Tetragonal Nb8Si from first principles

Nb8Si was derived from Hf8Si (I4/mmm; itself a constructed crystal) by replacing Hf by Nb.

r2SCAN: meta-GGA DFT (our DFT code), gave the structure
HSE06: hybrid DFT (our DFT code), relaxed for itself
PBEsol: plane-wave DFT (our DFT code), relaxed for itself
MACE-MPA-0: machine-learned potential, relaxed for itself

Computing times, on virtual CPUs of a shared AMD EPYC server
Method | k-points | One run
r2SCAN (our DFT code) | 9×9×9 | 74 s on 1 CPU
PBEsol (our DFT code) | 9×9×9 | 45 s on 1 CPU
mBEEF (VASP) | 9×9×9 | not given
r2SCAN+SOC (our DFT code) | 9×9×9 | 70 s on 2 CPUs
HSE06 (our DFT code) | 9×9×9 | 41 s on 16 CPUs
HSE12 (our DFT code) | 9×9×9 | 40 s on 16 CPUs
MACE-MPA-0 | n/a | under 1 s on 1 CPU
One run is the wall time to compute the 9-atom cell from scratch, at fixed geometry with those k-points, plus any analysis of its bands, orbitals and charges, which differs between methods.

The cell's proportions changed by 30% as it relaxed. HSE06 tends to make a metal's bands too wide and its moments too large, so a GGA is often nearer to measurement. The density of states is a broadened average over interpolated bands, and can be 20% or more from the value at the Fermi level itself.

Formation energy (eV/atom): r2SCAN gives −0.129, HSE06 gives −0.154, PBEsol gives −0.131, MACE-MPA-0 gives −0.132
Volume per atom (Å³): r2SCAN gives 17.49, HSE06 gives 17.33, PBEsol gives 17.02, MACE-MPA-0 gives 17.55
Density of states at E_F (states/eV per atom): r2SCAN gives 0.95, HSE06 gives 0.76, PBEsol gives 0.95
Highest phonon at Γ (cm⁻¹): PBEsol gives 300, MACE-MPA-0 gives 309

It has no band gap in r2SCAN, and the states at the Fermi level are mainly Nb d. It has none in HSE06 or HSE12 either.

At 0 K, r2SCAN finds it unstable against strain.

data_Nb8Si
_symmetry_space_group_name_H-M 'I4/mmm'
_symmetry_Int_Tables_number 139
_cell_length_a 9.619
_cell_length_b 9.619
_cell_length_c 3.402
_cell_angle_alpha 90
_cell_angle_beta 90
_cell_angle_gamma 90
loop_
_atom_site_label
_atom_site_fract_x
_atom_site_fract_y
_atom_site_fract_z
Si1 0 0 0
Nb1 0.3397 0.3397 0
Nb2 0 0.3269 0